Relaxed structures from a DFT study of one added water molecule (whole or as two hydroxyls) in amorphous In-Ga-Zn oxide (In:Ga:Zn = 3:1:1)

They can include metastable forms and reference structures, such as a clean host or a free molecule. Learned potentials proposed many of the starting structures, and made any amorphous part.

A periodic cell (Ga14H2In42O99Zn14), relaxed in r2SCAN:
171
Lattice="13.0672 0 0 0 13.0672 0 0 0 13.0672" pbc="T T T"
O 3.641 2.655 0.019
O 3.638 5.401 0.015
O 4.299 11.12 0.036
H 11.682 5.714 0.128
Ga 5.315 1.981 0.23
Ga 0.068 8.654 0.267
O 6.646 9.424 0.493
O 0.338 10.41 0.502
O 6.864 2.86 0.749
O 1.122 2.993 0.945
Ga 12.465 3.634 0.896
O 11.784 1.91 1.034
O 6.621 6.439 1
In 2.545 7.131 1.018
O 9.209 1.074 1.235
In 7.997 8.06 1.315
In 4.71 9.477 1.298
In 2.863 4.018 1.448
Zn 4.215 12.38 1.428
O 2.428 0.137 1.461
O 9.167 4.218 1.546
In 9.716 11.184 1.53
O 5.443 0.747 1.602
In 7.163 4.64 1.741
In 0.358 12.211 1.73
O 0.458 7.855 1.862
In 7.394 0.835 2.165
O 9.568 9.224 2.229
O 11.293 12.346 2.21
Ga 10.753 1.053 2.293
O 11.838 4.634 2.323
O 2.054 5.671 2.406
O 3.136 8.577 2.496
O 7.934 11.798 2.458
O 4.955 11.04 2.795
Ga 10.057 5.139 2.885
O 8.646 6.625 2.905
O 3.625 2.965 3.058
In 0.104 6.161 3.136
O 6.725 8.73 3.065
Zn 1.086 9.248 3.075
Ga 6.764 10.56 3.15
In 2.57 1.219 3.275
O 0.512 0.779 3.419
O 0.895 11.059 3.376
O 6.322 4.601 3.603
O 10.867 1.871 3.9
O 11.139 6.505 3.963
In 9.818 8.169 4.044
O 7.643 1.507 4.074
In 6.847 6.819 4.197
In 12.825 2.502 4.419
O 9.496 4.382 4.496
O 0.938 7.744 4.469
Zn 4.644 3.506 4.554
O 0.244 4.567 4.609
In 3.064 7.879 4.585
O 3.583 0.184 4.713
O 4.852 6.925 4.741
Zn 0.334 12.238 4.744
O 6.571 11.147 4.944
In 4.389 11.382 4.886
In 7.622 3.54 4.962
O 11.225 9.309 5.077
Zn 7.344 13.007 5.129
O 1.738 2.15 5.345
O 3.238 9.766 5.37
H 2.3 2.949 5.497
O 8.152 8.06 5.519
In 11.162 5.067 5.622
O 11.818 12.802 5.681
O 9.15 12.642 5.838
In 10.237 1.374 5.902
O 5.843 2.844 5.909
Zn 12.688 8.243 5.921
O 3.379 4.217 5.956
O 6.951 5.56 6.005
In 10.598 11.062 5.963
O 11.666 3.055 6.177
In 1.418 5.246 6.2
Zn 7.267 9.697 6.196
In 2.616 0.614 6.645
In 4.786 5.922 6.554
O 12.615 6.301 6.635
O 2.726 6.844 6.589
O 1.195 12.106 6.554
O 8.408 2.542 6.747
O 6.698 0.121 7.015
O 3.825 11.916 7.039
O 8.86 10.348 7.156
In 2.392 10.398 7.181
Ga 6.57 1.951 7.316
O 9.904 5.611 7.291
O 0.757 9.119 7.325
In 7.954 6.735 7.369
O 5.988 10.075 7.574
Zn 8.419 12.238 7.645
Zn 8.971 4.026 7.848
In 12.537 12.76 7.789
O 3.777 1.806 7.883
Ga 3.407 3.629 7.923
O 11.371 11.047 7.898
Zn 5.519 11.915 7.926
O 10.925 1.12 7.973
Zn 12.179 2.647 8.007
O 1.638 4.215 7.993
O 5.716 7.269 8.092
O 11.129 8.362 8.128
O 0.751 1.411 8.212
Zn 1.848 7.563 8.181
O 4.782 4.785 8.274
In 11.62 6.35 8.515
Ga 9.597 9.312 8.497
O 3.228 8.951 8.643
Ga 5.112 8.931 8.661
In 12.59 9.688 8.92
O 8.476 7.92 8.951
O 6.348 2.125 9.141
O 7.504 5.278 9.078
O 12.065 4.126 9.304
O 0.375 7.163 9.396
O 8.585 12.767 9.422
O 9.431 3.185 9.463
Ga 5.621 5.952 9.537
O 0.455 11.838 9.533
Zn 9.786 1.272 9.598
O 5.212 12.554 9.701
Zn 1.28 0.519 9.864
In 0.989 3.578 9.889
In 4.333 1.537 9.954
O 3.196 3.322 10.065
O 9.692 10.075 10.158
In 7.33 3.526 10.425
O 10.685 6.092 10.412
O 3.884 6.553 10.435
O 5.158 9.617 10.441
Ga 10.516 4.207 10.606
In 6.994 0.203 10.717
In 8.557 6.579 10.694
O 10.691 0.066 10.894
O 6.544 7.264 10.882
O 2.828 0.318 11.014
In 3.168 8.466 11.015
O 12.462 9.569 10.952
O 2.388 10.355 11.008
Ga 9.467 11.728 10.999
O 0.565 1.939 11.131
O 5.53 4.67 11.082
In 4.064 11.554 11.133
Ga 3.402 4.835 11.211
O 1.529 5.011 11.251
O 8.154 1.81 11.409
In 0.061 6.503 11.354
In 7.005 9.444 11.524
In 0.572 11.171 11.583
O 7.664 11.465 11.574
O 5.424 1.128 11.712
O 8.69 4.658 11.653
In 10.568 9.079 11.809
O 10.89 3.023 11.957
In 11.87 1.173 12.101
O 8.725 8.141 12.23
O 1.472 7.796 12.34
In 5.416 6.436 12.43
O 10.219 10.962 12.644
O 11.753 7.647 12.694
In 1.971 1.381 12.767
O 12.343 5.118 12.808
O 0.337 12.935 12.768
O 4.125 8.067 12.923
In 9.038 2.83 13.008

A periodic cell (Ga14H2In42O99Zn14), relaxed in HSE06:
171
Lattice="13.0672 0 0 0 13.0672 0 0 0 13.0672" pbc="T T T"
O 4.3 11.115 0.018
O 3.648 2.622 0.068
H 11.694 5.692 0.085
Ga 5.338 1.987 0.217
Ga 0.072 8.633 0.255
O 6.635 9.408 0.521
O 0.333 10.39 0.499
O 6.856 2.9 0.73
Ga 12.497 3.657 0.914
O 11.784 1.951 1.025
O 1.139 2.995 0.994
O 6.631 6.425 0.977
In 2.542 7.124 1.02
O 9.21 1.124 1.25
In 7.994 8.045 1.324
In 4.689 9.478 1.277
In 2.877 4.021 1.449
Zn 4.238 12.381 1.412
O 2.436 0.122 1.466
O 9.17 4.235 1.532
In 9.757 11.148 1.548
O 5.503 0.719 1.551
In 7.178 4.649 1.746
In 0.358 12.193 1.727
O 0.454 7.846 1.854
In 7.421 0.797 2.168
O 9.57 9.203 2.243
O 11.296 12.371 2.174
Ga 10.766 1.081 2.282
O 11.841 4.699 2.292
O 2.05 5.669 2.392
O 7.966 11.772 2.443
O 3.134 8.571 2.487
O 4.985 11.013 2.767
Ga 10.056 5.148 2.879
O 8.644 6.623 2.913
O 3.624 2.97 3.063
In 0.109 6.164 3.149
O 6.764 8.709 3.084
Zn 1.088 9.247 3.064
Ga 6.792 10.534 3.127
In 2.574 1.233 3.247
O 0.54 0.796 3.439
O 0.849 11.057 3.38
O 6.343 4.606 3.603
O 10.908 1.855 3.909
O 11.135 6.504 3.982
O 7.644 1.483 4.064
In 9.815 8.162 4.059
In 6.851 6.817 4.219
In 12.849 2.483 4.479
O 9.496 4.371 4.48
O 0.942 7.742 4.459
O 3.616 0.143 4.625
Zn 4.646 3.529 4.559
O 0.247 4.553 4.618
In 3.061 7.873 4.581
O 4.85 6.938 4.753
In 4.417 11.339 4.838
Zn 0.372 12.267 4.764
In 7.625 3.518 4.938
O 6.583 11.127 4.92
O 11.211 9.314 5.086
Zn 7.372 12.984 5.139
O 3.204 9.775 5.323
O 1.776 2.134 5.374
H 2.319 2.942 5.525
O 8.162 8.053 5.532
In 11.146 5.064 5.622
O 11.855 12.815 5.71
O 9.186 12.629 5.827
In 10.248 1.361 5.895
O 5.853 2.813 5.887
Zn 12.688 8.241 5.922
O 3.377 4.224 5.958
O 6.931 5.569 6.012
In 10.641 11.068 5.989
O 11.647 3.057 6.186
In 1.403 5.242 6.215
Zn 7.299 9.71 6.209
In 2.766 0.585 6.547
In 4.766 5.939 6.562
O 12.597 6.295 6.637
O 2.702 6.846 6.576
O 1.253 12.19 6.599
O 8.412 2.553 6.721
O 6.736 0.119 7.024
O 3.896 11.877 6.957
In 2.4 10.413 7.145
O 8.897 10.359 7.168
Ga 6.604 1.951 7.301
O 9.894 5.615 7.28
O 0.752 9.159 7.325
In 7.944 6.725 7.37
O 6.035 10.07 7.609
Zn 8.476 12.257 7.659
Zn 8.954 4.033 7.844
In 12.556 12.822 7.82
O 3.726 1.795 7.889
Ga 3.397 3.63 7.926
O 11.427 11.092 7.896
Zn 5.55 11.91 7.93
O 10.854 1.095 7.971
O 1.645 4.236 7.995
Zn 12.027 2.674 8.06
O 5.693 7.273 8.099
O 11.126 8.38 8.14
Zn 1.842 7.599 8.177
O 4.758 4.8 8.268
O 0.602 1.529 8.392
In 11.604 6.367 8.52
Ga 9.577 9.295 8.509
O 3.233 8.996 8.602
Ga 5.11 8.939 8.666
O 8.457 7.911 8.941
In 12.578 9.711 8.92
O 6.329 2.146 9.112
O 7.483 5.282 9.075
O 12.045 4.163 9.33
O 0.359 7.169 9.391
O 9.419 3.191 9.452
Ga 5.607 5.955 9.532
O 8.569 12.753 9.452
O 0.453 11.868 9.565
Zn 9.754 1.27 9.652
O 5.199 12.549 9.706
In 0.966 3.519 9.847
Zn 1.253 0.538 9.932
In 4.332 1.537 9.946
O 3.195 3.309 10.051
O 9.716 10.073 10.155
In 7.312 3.524 10.41
O 10.619 6.101 10.383
O 3.864 6.569 10.426
O 5.143 9.608 10.455
Ga 10.488 4.222 10.606
In 6.984 0.182 10.737
In 8.526 6.579 10.694
O 6.526 7.264 10.898
O 12.455 9.586 10.943
O 10.661 0.068 10.955
O 2.837 0.327 11.031
In 3.187 8.47 11.04
O 2.384 10.34 11.024
Ga 9.46 11.708 11.018
O 5.511 4.68 11.063
In 4.038 11.556 11.124
O 0.576 1.971 11.223
Ga 3.378 4.843 11.172
O 1.516 4.982 11.186
In 0.096 6.483 11.336
O 8.124 1.814 11.395
O 8.656 4.657 11.638
In 6.978 9.433 11.559
In 0.567 11.162 11.591
O 7.649 11.44 11.569
O 5.432 1.158 11.688
In 10.567 9.057 11.795
O 10.832 2.989 11.915
In 11.872 1.186 12.117
O 8.715 8.144 12.229
O 1.483 7.777 12.342
In 5.408 6.404 12.43
O 11.775 7.63 12.647
O 10.191 10.913 12.658
In 1.973 1.382 12.794
O 12.329 5.08 12.755
O 0.332 12.924 12.782
O 4.128 8.041 12.935
In 9.014 2.843 12.993
O 3.616 5.387 13.057

A periodic cell (Ga14H2In42O99Zn14), relaxed in r2SCAN:
171
Lattice="13.0672 0 0 0 13.0672 0 0 0 13.0672" pbc="T T T"
O 3.804 2.768 0.013
O 4.198 11.126 0.054
Ga 5.475 1.992 0.213
Ga 0.003 8.666 0.363
Ga 12.598 3.778 0.535
O 6.563 9.484 0.526
O 0.227 10.432 0.472
O 6.75 6.508 0.726
O 6.978 2.87 0.82
O 1.255 3.047 0.876
O 11.915 1.996 0.998
In 2.451 7.107 1.034
O 9.321 1.04 1.242
In 7.993 8.148 1.288
In 4.623 9.497 1.341
O 2.473 0.181 1.447
Zn 4.244 12.411 1.441
O 5.592 0.668 1.456
O 9.31 4.176 1.478
In 7.38 4.794 1.527
In 9.714 11.279 1.519
In 2.954 4.021 1.675
In 0.385 12.208 1.689
O 11.927 4.904 1.872
O 0.49 7.914 1.92
In 7.487 0.871 2.181
O 9.561 9.315 2.213
O 11.336 12.361 2.183
Ga 10.917 1.106 2.263
O 4.604 5.312 2.445
O 1.988 5.681 2.457
O 7.927 11.815 2.491
O 3.15 8.512 2.574
Ga 10.175 5.181 2.749
O 8.738 6.674 2.767
O 4.934 11.056 2.826
H 5.391 4.884 2.956
H 4.291 5.919 3.143
In 0.092 6.178 3.12
O 6.752 8.717 3.088
O 3.648 2.747 3.156
Zn 1.193 9.252 3.152
Ga 6.748 10.558 3.153
O 0.403 0.685 3.308
O 1.019 11.076 3.334
In 2.448 1.101 3.374
O 6.715 4.742 3.469
O 10.914 1.896 3.897
O 11.178 6.495 3.901
In 9.836 8.164 3.973
O 7.655 1.484 4.106
In 6.915 6.808 4.223
O 9.549 4.408 4.386
In 12.871 2.404 4.519
O 0.943 7.772 4.511
O 0.163 4.522 4.563
O 4.845 6.799 4.726
In 3.063 7.829 4.699
Zn 0.295 12.176 4.696
O 3.704 0.251 4.795
In 7.631 3.531 4.911
Zn 4.214 2.856 4.96
O 6.563 11.102 4.965
In 4.387 11.394 4.951
O 11.224 9.254 5.081
Zn 7.334 12.96 5.13
O 1.671 1.997 5.319
O 3.286 9.734 5.433
O 8.181 7.993 5.528
In 11.172 5.049 5.553
O 11.784 12.755 5.625
O 9.135 12.597 5.845
In 10.256 1.318 5.866
O 5.856 2.797 5.923
In 10.547 11.01 5.907
O 6.938 5.479 6.033
Zn 12.699 8.197 5.957
O 3.358 4.159 6.132
O 11.627 3.062 6.243
In 1.39 5.054 6.201
Zn 7.242 9.613 6.217
O 1.133 11.962 6.514
In 4.793 5.77 6.569
O 12.629 6.238 6.619
O 2.68 6.716 6.601
In 2.466 0.606 6.691
O 8.449 2.482 6.679
O 6.688 0.069 7.03
O 3.732 11.929 7.128
In 2.364 10.333 7.214
O 8.842 10.277 7.163
Ga 6.636 1.909 7.308
O 9.92 5.55 7.293
O 0.737 9.015 7.433
In 7.932 6.589 7.453
O 5.94 10.042 7.575
Zn 8.399 12.159 7.649
Zn 9.368 3.79 7.712
In 12.508 12.715 7.729
O 11.325 11.03 7.829
Zn 5.468 11.884 7.941
O 10.976 1.136 7.952
O 3.662 1.829 7.966
Zn 12.389 2.628 8.003
Ga 3.265 3.639 8.045
O 0.787 1.249 8.131
O 1.475 4.125 8.138
O 5.672 7.226 8.065
Zn 1.821 7.433 8.215
O 11.171 8.296 8.191
O 4.687 4.738 8.406
In 11.658 6.258 8.501
Ga 9.603 9.24 8.497
O 3.186 8.867 8.644
Ga 5.069 8.882 8.668
In 12.527 9.767 8.918
O 8.483 7.869 8.964
O 6.37 2.085 9.121
O 7.364 5.329 9.209
O 11.979 4.091 9.29
O 8.606 12.786 9.397
Zn 9.84 1.266 9.548
O 9.419 3.181 9.476
O 0.519 6.649 9.49
Ga 5.514 5.985 9.583
O 0.327 11.836 9.584
O 5.191 12.531 9.737
Zn 1.212 0.56 9.895
In 4.283 1.466 9.908
O 9.825 10.133 10.095
In 0.851 3.95 10.213
O 2.982 3.343 10.317
In 7.366 3.512 10.382
O 5.093 9.634 10.432
O 10.71 6.155 10.462
O 3.92 6.574 10.525
Ga 10.491 4.246 10.629
In 6.994 0.23 10.676
In 8.474 6.601 10.759
O 10.681 0.13 10.914
O 6.485 7.32 10.909
O 12.491 9.353 10.929
O 2.807 0.318 11.031
In 3.043 8.399 11.002
O 2.317 10.313 10.969
Ga 9.46 11.76 10.958
O 0.55 2.004 11.098
In 4.004 11.493 11.13
O 5.601 4.571 11.262
O 8.192 1.808 11.42
In 12.735 6.729 11.409
In 6.906 9.47 11.548
O 7.651 11.466 11.508
O 5.471 1.313 11.612
O 8.736 4.657 11.631
In 0.513 11.117 11.575
Ga 3.84 4.156 11.7
In 10.525 9.147 11.831
O 0.17 4.815 12.05
In 11.902 1.2 12.107
O 11.021 3.189 12.054
O 8.677 8.246 12.193
In 5.241 6.525 12.412
O 1.333 7.755 12.356
O 10.21 11.041 12.617
O 0.376 12.934 12.72
In 1.989 1.407 12.778
O 11.591 7.72 12.893
In 9.125 2.774 13.007
O 3.446 5.376 13.033
O 3.976 8.111 12.973

A periodic cell (Ga14H2In42O99Zn14), relaxed in HSE06:
171
Lattice="13.0672 0 0 0 13.0672 0 0 0 13.0672" pbc="T T T"
O 3.818 2.765 0.026
O 4.219 11.133 0.047
Ga 5.497 2.006 0.198
Ga 0.016 8.661 0.332
Ga 12.616 3.776 0.541
O 6.555 9.465 0.541
O 0.229 10.426 0.46
O 6.732 6.503 0.741
O 6.974 2.903 0.816
O 1.274 3.045 0.853
O 11.929 2.004 0.992
In 2.45 7.101 1.025
O 9.317 1.112 1.256
In 7.982 8.134 1.302
In 4.609 9.507 1.328
O 2.482 0.183 1.449
O 5.633 0.661 1.413
O 9.305 4.239 1.435
Zn 4.262 12.421 1.434
In 7.37 4.803 1.549
In 9.731 11.239 1.545
In 2.96 4.015 1.674
In 0.375 12.203 1.684
O 11.935 4.895 1.875
O 0.488 7.901 1.891
O 11.325 12.378 2.145
In 7.502 0.849 2.174
O 9.557 9.293 2.228
Ga 10.919 1.123 2.252
O 1.963 5.665 2.41
O 4.587 5.294 2.505
O 7.941 11.8 2.483
O 3.147 8.51 2.563
Ga 10.172 5.189 2.74
O 8.734 6.679 2.784
O 4.941 11.046 2.817
H 5.384 4.878 2.984
In 0.093 6.174 3.108
O 6.77 8.713 3.105
Zn 1.195 9.243 3.116
O 3.619 2.745 3.163
H 4.302 5.913 3.2
Ga 6.751 10.55 3.15
O 0.408 0.686 3.304
O 0.97 11.062 3.315
In 2.442 1.095 3.373
O 6.728 4.751 3.486
O 10.942 1.867 3.908
O 11.181 6.492 3.892
In 9.826 8.153 3.985
O 7.641 1.471 4.087
In 6.913 6.813 4.246
O 9.563 4.395 4.368
In 12.878 2.409 4.525
O 0.953 7.764 4.487
O 0.169 4.522 4.578
O 4.836 6.814 4.738
In 3.062 7.844 4.694
Zn 0.3 12.179 4.693
O 3.671 0.215 4.778
In 7.643 3.516 4.896
In 4.391 11.388 4.937
Zn 4.218 2.896 4.956
O 6.554 11.101 4.958
O 11.2 9.247 5.094
Zn 7.351 12.954 5.138
O 1.661 1.979 5.32
O 3.284 9.743 5.42
In 11.176 5.05 5.538
O 8.183 7.988 5.53
O 11.783 12.72 5.639
In 10.28 1.281 5.863
O 5.872 2.788 5.905
Zn 12.71 8.196 5.937
In 10.552 10.989 5.949
O 9.149 12.578 5.854
O 6.918 5.493 6.042
O 3.351 4.182 6.134
O 11.607 3.063 6.246
In 1.382 5.073 6.218
Zn 7.245 9.612 6.234
O 1.143 11.97 6.512
O 8.468 2.469 6.646
In 4.779 5.804 6.587
O 12.616 6.24 6.614
O 2.664 6.731 6.593
In 2.471 0.603 6.683
O 6.701 0.071 7.036
O 3.733 11.932 7.113
In 2.368 10.344 7.197
O 8.846 10.271 7.187
Ga 6.658 1.912 7.293
O 9.931 5.523 7.283
O 0.732 9.046 7.418
In 7.944 6.538 7.466
O 5.942 10.049 7.594
Zn 9.476 3.719 7.679
Zn 8.402 12.157 7.663
In 12.525 12.705 7.731
O 10.987 1.124 7.948
O 11.336 11.036 7.857
Zn 5.46 11.895 7.944
O 3.637 1.836 7.976
Zn 12.405 2.618 7.993
Ga 3.259 3.647 8.033
O 0.791 1.237 8.129
O 1.475 4.136 8.147
O 5.65 7.238 8.081
Zn 1.819 7.469 8.211
O 11.162 8.303 8.214
O 4.655 4.765 8.405
In 11.651 6.267 8.495
Ga 9.588 9.223 8.519
O 3.18 8.906 8.638
Ga 5.062 8.894 8.682
In 12.528 9.755 8.918
O 8.496 7.825 8.953
O 6.369 2.104 9.096
O 7.338 5.338 9.218
O 11.995 4.08 9.288
O 8.598 12.787 9.415
O 9.427 3.167 9.461
O 0.483 6.715 9.474
Zn 9.854 1.246 9.556
Ga 5.501 5.993 9.589
O 0.347 11.838 9.585
O 5.187 12.545 9.746
Zn 1.219 0.55 9.899
In 4.283 1.475 9.902
O 9.77 10.118 10.117
In 0.849 3.903 10.22
O 2.974 3.347 10.342
In 7.368 3.518 10.356
O 10.718 6.137 10.447
O 5.098 9.645 10.446
O 3.929 6.616 10.534
Ga 10.489 4.236 10.615
In 6.991 0.246 10.681
In 8.466 6.603 10.765
O 6.494 7.338 10.928
O 12.468 9.412 10.928
O 10.658 0.123 10.958
O 2.821 0.33 11.04
In 3.055 8.419 11.022
O 2.33 10.322 11.001
Ga 9.436 11.753 10.981
O 0.543 1.982 11.105
In 4.01 11.501 11.133
O 5.594 4.588 11.247
O 8.165 1.834 11.423
In 12.739 6.7 11.396
O 7.622 11.476 11.509
O 5.476 1.353 11.588
O 8.736 4.661 11.594
In 6.904 9.475 11.573
In 0.519 11.123 11.572
Ga 3.852 4.145 11.717
In 10.516 9.146 11.831
O 11.001 3.17 12.039
O 0.165 4.795 12.033
In 11.898 1.199 12.116
O 8.678 8.238 12.207
O 1.337 7.741 12.338
In 5.245 6.533 12.407
O 10.161 11.012 12.637
O 0.376 12.931 12.726
In 1.993 1.395 12.784
O 11.61 7.722 12.847
In 9.107 2.808 12.994
O 3.475 5.375 13.045
O 3.973 8.107 12.983
